Relaxed structures: Hg2SiTe4

In Hg2SiTe4, every Hg atom was replaced by Zn or Cd. Each began in the structure of Hg2SiTe4, and the atoms and the lattice relaxed within its symmetry.

Hg2SiTe4 (I-42m), relaxed in PBEsol (VASP):
{"group": "I-42m", "cell": {"a": 6.406, "c": 11.306}, "sites": [["Hg", "4d", 0, 0.5, 0.25], ["Si", "2a", 0, 0, 0], ["Te", "8i", 0.2493, 0.2493, 0.8991]]}

Hg2SiTe4 (I-42m), relaxed in mBEEF (VASP):
{"group": "I-42m", "cell": {"a": 6.518, "c": 11.512}, "sites": [["Hg", "4d", 0, 0.5, 0.25], ["Si", "2a", 0, 0, 0], ["Te", "8i", 0.2376, 0.2376, 0.8926]]}

Hg2SiTe4 (I-42m), relaxed in AM05 (SIESTA):
{"group": "I-42m", "cell": {"a": 6.451, "c": 11.478}, "sites": [["Hg", "4d", 0, 0.5, 0.25], ["Si", "2a", 0, 0, 0], ["Te", "8i", 0.2477, 0.2477, 0.8973]]}

Zn2SiTe4 (I-42m), relaxed in PBEsol (VASP):
{"group": "I-42m", "cell": {"a": 6.053, "c": 11.214}, "sites": [["Si", "2a", 0, 0, 0], ["Te", "8i", 0.2439, 0.2439, 0.3867], ["Zn", "4d", 0, 0.5, 0.25]]}

Zn2SiTe4 (I-42m), relaxed in mBEEF (VASP):
{"group": "I-42m", "cell": {"a": 6.251, "c": 11.295}, "sites": [["Si", "2a", 0, 0, 0], ["Te", "8i", 0.2427, 0.2427, 0.8833], ["Zn", "4d", 0, 0.5, 0.25]]}

Zn2SiTe4 (I-42m), relaxed in HSE06 (VASP):
{"group": "I-42m", "cell": {"a": 6.179, "c": 11.267}, "sites": [["Si", "2a", 0, 0, 0], ["Te", "8i", 0.2479, 0.2479, 0.8858], ["Zn", "4d", 0, 0.5, 0.25]]}

Cd2SiTe4 (I-42m), relaxed in PBEsol (VASP):
{"group": "I-42m", "cell": {"a": 6.452, "c": 11.202}, "sites": [["Cd", "4d", 0, 0.5, 0.25], ["Si", "2a", 0, 0, 0], ["Te", "8i", 0.2465, 0.2465, 0.8974]]}

Cd2SiTe4 (I-42m), relaxed in mBEEF (VASP):
{"group": "I-42m", "cell": {"a": 6.617, "c": 11.438}, "sites": [["Cd", "4d", 0, 0.5, 0.25], ["Si", "2a", 0, 0, 0], ["Te", "8i", 0.2337, 0.2337, 0.8921]]}

Cd2SiTe4 (I-42m), relaxed in HSE06 (VASP):
{"group": "I-42m", "cell": {"a": 6.57, "c": 11.355}, "sites": [["Cd", "4d", 0, 0.5, 0.25], ["Si", "2a", 0, 0, 0], ["Te", "8i", 0.2381, 0.2381, 0.8947]]}

Cd2SiTe4 (I-42m), relaxed in AM05 (SIESTA):
{"group": "I-42m", "cell": {"a": 6.491, "c": 11.331}, "sites": [["Cd", "4d", 0, 0.5, 0.25], ["Si", "2a", 0, 0, 0], ["Te", "8i", 0.2461, 0.2461, 0.8973]]}

Cd2SiTe4 (I-42m), held on the lattice of Hg2SiTe4, relaxed in PBEsol (VASP):
{"group": "I-42m", "cell": {"a": 6.406, "c": 11.307}, "sites": [["Cd", "4d", 0, 0.5, 0.25], ["Si", "2a", 0, 0, 0], ["Te", "8i", 0.2477, 0.2477, 0.8974]]}

Cd2SiTe4 (I-42m), held on the lattice of Hg2SiTe4, relaxed in r2SCAN (GPAW):
{"group": "I-42m", "cell": {"a": 6.522, "c": 11.416}, "sites": [["Cd", "4d", 0, 0.5, 0.25], ["Si", "2a", 0, 0, 0], ["Te", "8i", 0.2404, 0.2404, 0.8944]]}

Cd2SiTe4 (I-42m), held on the lattice of Hg2SiTe4, relaxed in mBEEF (VASP):
{"group": "I-42m", "cell": {"a": 6.518, "c": 11.506}, "sites": [["Cd", "4d", 0, 0.5, 0.25], ["Si", "2a", 0, 0, 0], ["Te", "8i", 0.237, 0.237, 0.8931]]}

Cd2SiTe4 (I-42m), held on the lattice of Hg2SiTe4, relaxed in HSE06 (VASP):
{"group": "I-42m", "cell": {"a": 6.507, "c": 11.455}, "sites": [["Cd", "4d", 0, 0.5, 0.25], ["Si", "2a", 0, 0, 0], ["Te", "8i", 0.24, 0.24, 0.8951]]}
